Relaxed structures from a DFT study of a Si dangling bond (backed by three Si, a centre of the Pb family) near the interface of SiO2 on Si(110) (model 2)

They can include metastable forms and reference structures, such as a clean host or a free molecule. Learned potentials proposed many of the starting structures, and made any amorphous part.

A periodic cell (H7O146Si306, charge -1), relaxed in HSE06:
459
Lattice="10.8886 11.5491 0 -10.8886 11.5491 0 0.126 0.4346 30.8014" pbc="T T T"
O 0.722 4.478 0.532
O -1.494 5.931 0.482
Si 4.147 6.39 0.458
O -1.36 10.401 0.515
O 9.53 10.399 0.515
O 0.722 16.025 0.531
O -1.494 17.48 0.484
Si 4.146 17.939 0.459
O -5.294 7.044 0.791
O 5.596 7.043 0.793
H 0.567 7.713 0.845
O -5.09 11.808 0.839
O 5.803 11.808 0.836
H 0.567 19.261 0.843
O -3.425 8.911 1.18
O 7.464 8.911 1.181
Si -2.447 10.107 1.71
Si 8.443 10.107 1.71
Si -9.563 11.661 1.699
Si 1.326 11.661 1.7
Si -8.196 13.623 1.658
Si 2.693 13.622 1.659
Si -2.725 13.819 1.743
Si 8.165 13.819 1.745
Si -2.529 5.874 1.782
Si -4.12 7.567 1.792
Si 6.769 7.567 1.794
Si -4.108 15.655 1.78
Si 6.782 15.655 1.782
Si -2.53 17.422 1.783
Si 1.489 4.09 1.922
Si -8.272 9.71 1.937
Si 2.618 9.71 1.94
Si 1.489 15.638 1.921
Si -3.944 11.872 2.008
Si 6.946 11.872 2.008
Si 1.319 7.801 2.13
Si 1.318 19.349 2.129
Si 2.788 5.987 2.252
Si 2.786 17.536 2.252
Si -6.788 13.643 3.633
Si 4.101 13.642 3.634
Si 0.032 0.175 3.686
Si -1.321 2.122 3.677
Si -6.725 9.789 3.728
Si 4.164 9.789 3.73
Si 0.032 11.724 3.687
Si -1.322 13.671 3.676
Si 0.071 4.01 3.802
Si -1.345 5.883 3.81
Si -5.323 7.881 3.821
Si 5.565 7.881 3.823
Si -1.334 9.794 3.771
Si -5.383 11.744 3.843
Si 5.507 11.743 3.842
Si -5.417 15.582 3.751
Si 0.071 15.558 3.801
Si 5.471 15.581 3.752
Si -1.345 17.431 3.811
Si -1.334 21.343 3.772
Si -0.067 7.832 3.938
Si -0.068 19.381 3.937
Si 4.205 5.979 4.037
Si 4.205 17.528 4.035
Si -9.482 11.729 5.618
Si 1.406 11.729 5.619
Si -8.104 13.641 5.622
Si -2.668 13.646 5.642
Si 2.785 13.641 5.623
Si 8.221 13.646 5.642
Si 1.427 4.008 5.724
Si -2.721 5.913 5.703
Si -4.009 7.889 5.739
Si 6.88 7.889 5.741
Si -8.107 9.801 5.656
Si -2.687 9.83 5.699
Si 2.782 9.801 5.658
Si 8.202 9.831 5.699
Si -4.066 15.535 5.687
Si 6.823 15.536 5.687
Si 1.427 15.556 5.723
Si -2.721 17.462 5.704
Si 2.758 5.949 5.845
Si 1.407 7.877 5.757
Si -4.052 11.743 5.76
Si 6.836 11.744 5.761
Si 2.757 17.497 5.844
Si 1.407 19.426 5.756
Si 0.062 0.18 7.568
Si -1.312 2.095 7.577
Si 0.048 4.015 7.633
Si -1.318 5.937 7.602
Si -5.405 7.877 7.634
Si 0.034 7.877 7.647
Si 5.484 7.878 7.637
Si -6.771 9.801 7.607
Si -1.309 9.814 7.608
Si 4.117 9.802 7.609
Si 0.063 11.729 7.57
Si -6.781 13.64 7.594
Si -1.312 13.643 7.577
Si 4.108 13.64 7.595
Si -5.415 15.555 7.627
Si 0.048 15.563 7.632
Si 5.474 15.554 7.626
Si -1.319 17.485 7.602
Si 0.033 19.426 7.645
Si -1.31 21.363 7.609
Si 4.134 5.944 7.721
Si -5.413 11.728 7.661
Si 5.476 11.728 7.663
Si 4.134 17.492 7.719
Si -2.681 5.938 9.522
Si -4.033 7.873 9.539
Si 6.854 7.874 9.543
Si -8.134 9.798 9.531
Si -2.677 9.803 9.531
Si 2.756 9.799 9.534
Si 8.211 9.803 9.532
Si -9.491 11.725 9.51
Si 1.398 11.725 9.511
Si -8.133 13.649 9.533
Si -2.676 13.645 9.508
Si 2.756 13.649 9.534
Si 8.213 13.645 9.507
Si -4.042 15.562 9.544
Si 6.847 15.562 9.544
Si -2.682 17.488 9.521
Si 1.397 4.023 9.569
Si 2.759 5.945 9.616
Si 1.398 7.871 9.555
Si -4.04 11.724 9.561
Si 6.848 11.724 9.564
Si 1.396 15.571 9.568
Si 2.757 17.493 9.613
Si 1.397 19.419 9.553
Si -1.325 2.108 11.433
Si -1.328 5.941 11.449
Si -5.41 7.868 11.448
Si 0.03 11.727 11.429
Si 10.916 11.727 11.426
Si -1.325 13.656 11.433
Si -1.332 17.49 11.449
Si 0.046 4.02 11.499
Si 4.129 5.94 11.521
Si 0.034 7.866 11.457
Si 5.48 7.871 11.455
Si -6.764 9.797 11.451
Si -1.324 9.795 11.456
Si 4.122 9.797 11.458
Si -5.41 11.726 11.468
Si 5.48 11.725 11.472
Si 4.125 13.648 11.464
Si -6.764 13.651 11.463
Si -5.398 15.57 11.485
Si 0.043 15.569 11.498
Si 5.491 15.569 11.484
Si 4.128 17.485 11.517
Si 0.03 19.414 11.453
Si -1.327 21.344 11.459
Si 1.421 7.851 13.346
Si -9.48 11.724 13.327
Si 1.41 11.718 13.329
Si -2.692 13.672 13.346
Si 8.193 13.669 13.343
Si 1.418 19.393 13.342
Si 1.416 4.006 13.437
Si 2.778 5.927 13.449
Si -2.691 5.957 13.366
Si -4.076 7.875 13.373
Si 6.803 7.878 13.387
Si -8.139 9.793 13.365
Si -2.714 9.801 13.361
Si 2.759 9.795 13.38
Si 8.17 9.802 13.364
Si -4.04 11.745 13.374
Si 6.842 11.744 13.383
Si -8.103 13.632 13.407
Si 2.787 13.627 13.409
Si 1.413 15.545 13.434
Si -4.065 15.586 13.436
Si 6.825 15.586 13.435
Si -2.699 17.509 13.363
Si 2.773 17.469 13.442
Si -1.339 2.104 15.246
Si 0.073 7.886 15.242
Si -1.302 9.781 15.231
Si 0.045 11.718 15.23
Si -1.332 13.642 15.249
Si 0.054 19.426 15.224
Si -1.31 21.328 15.238
Si 0.028 23.273 15.214
Si -1.3 5.93 15.259
Si -5.479 7.886 15.272
Si 5.409 7.904 15.294
Si -6.787 9.863 15.293
Si 4.079 9.868 15.333
Si -5.357 11.7 15.314
Si 5.532 11.686 15.327
Si -1.312 17.469 15.255
Si 0.045 4.006 15.362
Si 4.069 5.949 15.43
Si -6.754 13.635 15.364
Si 4.133 13.623 15.366
Si -5.425 15.569 15.399
Si 0.042 15.553 15.36
Si 5.463 15.556 15.396
Si 4.069 17.484 15.418
Si -2.753 5.821 17.098
Si -4.054 7.778 17.113
Si 1.495 8.12 17.097
Si 8.175 13.52 17.145
Si -2.76 17.394 17.097
Si 1.466 19.63 17.085
Si 6.815 7.793 17.151
Si -2.519 9.585 17.228
Si 8.363 9.587 17.234
Si -3.931 11.561 17.204
Si 6.943 11.551 17.227
Si -9.59 11.897 17.18
Si 1.323 11.859 17.198
Si -2.704 13.537 17.155
Si 2.627 6.051 17.343
Si -8.082 9.987 17.262
Si -8.157 13.739 17.28
Si 2.729 13.726 17.281
Si 2.629 17.582 17.329
Si 1.301 4.086 17.39
Si 2.888 9.99 17.374
Si 6.76 15.448 17.381
Si -4.125 15.463 17.383
Si 1.299 15.62 17.385
O 0.113 0.612 18.316
O 0.116 12.157 18.316
O -1.39 9.291 18.424
O -1.377 20.853 18.427
Si -1.076 1.649 18.785
Si 0.005 8.483 18.809
Si -1.058 13.199 18.79
Si 0.001 20.03 18.812
Si -1.496 5.802 19.044
Si -5.393 7.761 19.034
Si -1.509 17.359 19.044
Si 5.449 7.888 19.063
Si -6.569 9.811 19.133
Si 5.554 11.69 19.103
Si -5.292 11.803 19.091
Si -0.238 3.783 19.248
O -0.303 6.931 19.174
Si -0.237 15.343 19.248
O -0.306 18.482 19.186
Si 3.975 6.031 19.266
Si -6.893 13.517 19.269
Si 4.009 13.466 19.25
Si 3.958 17.527 19.268
Si 4.143 9.822 19.434
Si 5.278 15.546 19.355
Si -5.608 15.588 19.355
O 0.806 9.208 20.026
O 0.843 20.754 20.012
O 9.179 12.521 20.141
O -4.277 7.584 20.229
O 6.593 7.622 20.235
O -1.694 12.531 20.152
H -7.368 9.775 20.383
O 6.562 12.13 20.363
O -4.306 12.155 20.373
Si -2.933 6.751 20.61
Si -2.963 18.326 20.596
O -9.36 11.618 20.876
O 1.483 11.643 20.911
O -3.117 14.546 20.907
O 7.755 14.528 20.895
Si -3.022 12.932 20.979
Si 7.838 12.909 20.96
O -1.948 7.9 21.195
Si -8.258 12.799 21.165
Si 2.638 12.783 21.152
O -1.949 19.454 21.184
Si 0.98 10.16 21.328
Si -4.199 15.691 21.292
Si 6.686 15.678 21.293
Si 0.973 21.708 21.322
Si 0.693 3.741 21.407
O 1.442 5.169 21.378
Si 2.869 5.92 21.39
Si 0.706 15.286 21.402
O 1.429 16.732 21.401
Si 2.863 17.463 21.401
O 1.771 2.545 21.602
O -3.441 5.545 21.58
O 1.809 14.116 21.569
O -3.455 17.115 21.573
O -0.524 21.652 21.947
O -0.519 10.099 21.972
O 2.559 7.267 22.208
Si -1.78 9.124 22.227
O 2.575 18.839 22.177
Si -1.788 20.675 22.216
O 3.846 4.999 22.297
O -3.146 9.993 22.277
O 7.739 9.993 22.273
O 3.84 16.558 22.317
O -7.301 12.321 22.389
O 3.579 12.337 22.4
O 2.041 9.709 22.477
O -2.971 12.567 22.542
O 7.906 12.564 22.529
O 2.04 21.261 22.471
O -0.29 3.679 22.732
O -0.277 15.202 22.727
O -4.858 15.346 22.753
O 6.027 15.348 22.759
Si 2.808 8.503 23.199
Si -3.531 11.23 23.25
Si 7.349 11.23 23.243
Si 2.801 20.052 23.204
O -6.461 8.578 23.432
O 4.434 8.57 23.428
O -5.121 11.274 23.489
O 5.763 11.27 23.498
Si -5.955 16.307 23.456
Si 4.937 16.311 23.466
O -1.605 8.379 23.63
O -1.593 19.938 23.622
Si -6.48 12.117 23.773
Si 4.405 12.119 23.773
O -5.331 6.186 23.908
O 5.556 6.177 23.906
Si 0.058 3.458 24.301
H -6.104 13.402 24.337
H 4.787 13.399 24.348
Si 0.069 14.996 24.298
O 1.672 3.547 24.416
Si 5.343 7.683 24.447
O 1.682 15.089 24.417
Si -5.549 7.689 24.454
O -2.716 11.11 24.629
O 8.177 11.11 24.617
O -4.093 8.337 24.689
O 2.209 8.33 24.718
O 6.804 8.327 24.678
O -6.639 15.576 24.732
O 4.257 15.586 24.749
O 2.195 19.872 24.714
O -0.36 1.988 24.848
Si -2.5 8.046 24.912
O -7.397 11.328 24.89
O 3.487 11.332 24.893
O -0.351 13.53 24.853
Si -2.492 19.595 24.9
O 2.526 5.878 25.187
O -2.278 6.498 25.233
O 2.522 17.426 25.185
O -2.263 18.046 25.218
Si 2.764 4.304 25.314
O -0.626 4.523 25.319
Si 2.766 15.853 25.32
O -0.617 16.068 25.309
Si 2.838 7.317 25.823
O -6.44 7.585 25.841
O 4.46 7.578 25.841
Si 2.83 18.863 25.825
O -1.862 9.02 26.038
O -1.861 20.571 26.03
Si -2.214 10.592 26.066
Si 8.674 10.594 26.054
Si -1.235 5.738 26.187
Si -1.231 17.281 26.178
Si -0.639 1.579 26.393
Si -0.637 13.127 26.398
Si -7.533 11.427 26.504
Si 3.354 11.432 26.505
O -0.967 11.535 26.517
O 9.923 11.535 26.507
O -0.048 6.718 26.65
O -0.046 18.261 26.648
O -1.96 13.923 26.847
O 2.541 3.889 26.858
O -7.727 12.96 26.949
O 8.93 13.922 26.853
O 2.535 15.444 26.864
O -8.841 10.618 27.044
O 2.047 10.624 27.049
O 7.421 10.609 27.049
O 3.159 12.966 26.951
O -3.467 10.604 27.06
O -4.434 13.016 27.098
O 6.453 13.02 27.103
H -5.235 6.848 27.233
H 5.661 6.847 27.197
O -6.119 10.937 27.151
O 4.768 10.942 27.154
O -4.098 15.485 27.227
O 6.795 15.489 27.23
O 0.632 2.039 27.308
O -4.297 6.671 27.339
O 0.629 13.592 27.316
O -4.292 18.217 27.331
O 2.301 7.337 27.351
O 2.298 18.886 27.352
O -2.04 16.941 27.543
O -2.04 5.402 27.555
Si -4.667 11.499 27.587
Si 6.222 11.501 27.585
Si -8.722 14.046 27.592
Si 2.165 14.049 27.597
Si -3.36 14.101 27.616
Si 7.529 14.103 27.62
Si -3.625 5.335 27.902
Si 0.762 7.281 27.92
Si -3.625 16.881 27.895
Si 0.758 18.828 27.92
O 0.456 8.828 28.267
O 0.452 20.376 28.263
Si 1.347 10.163 28.45
Si 1.346 21.71 28.447
O 0.397 6.366 29.215
O 0.397 11.207 29.233
O -4.439 11.543 29.173
O 6.454 11.538 29.172
O -2.975 14.027 29.207
O 7.912 14.03 29.21
O -8.389 14.271 29.167
O 2.5 14.273 29.172
O 0.394 17.915 29.216
O 0.398 22.755 29.23
O -8.304 10 29.433
O 2.585 10.004 29.438
O -3.929 5.143 29.49
O -3.927 16.69 29.484
O -1.11 4.198 29.852
O -6.867 12.361 29.948
O 4.026 12.36 29.946
O -1.113 15.748 29.852
O -5.774 14.69 29.979
O 5.116 14.689 29.982
O -0.651 1.675 30.246
O -0.65 13.226 30.248
Si -7.201 13.928 30.24
Si 3.689 13.926 30.242
Si -1.799 2.799 30.297
O 3.467 7.877 30.347
Si -5.525 11.54 30.331
Si 5.368 11.539 30.329
Si -1.8 14.348 30.296
O 3.467 19.425 30.346
Si -0.316 5.496 30.393
O 4.519 5.515 30.363
Si -0.318 17.044 30.394
O 4.518 17.063 30.364
O -5.902 9.994 30.516
O 4.989 9.994 30.519
Si -5.076 16.087 30.462
Si 5.811 16.086 30.467
Si -7.419 9.466 30.637
Si 3.471 9.467 30.64
Si -0.07 11.785 30.673
Si 10.819 11.784 30.672
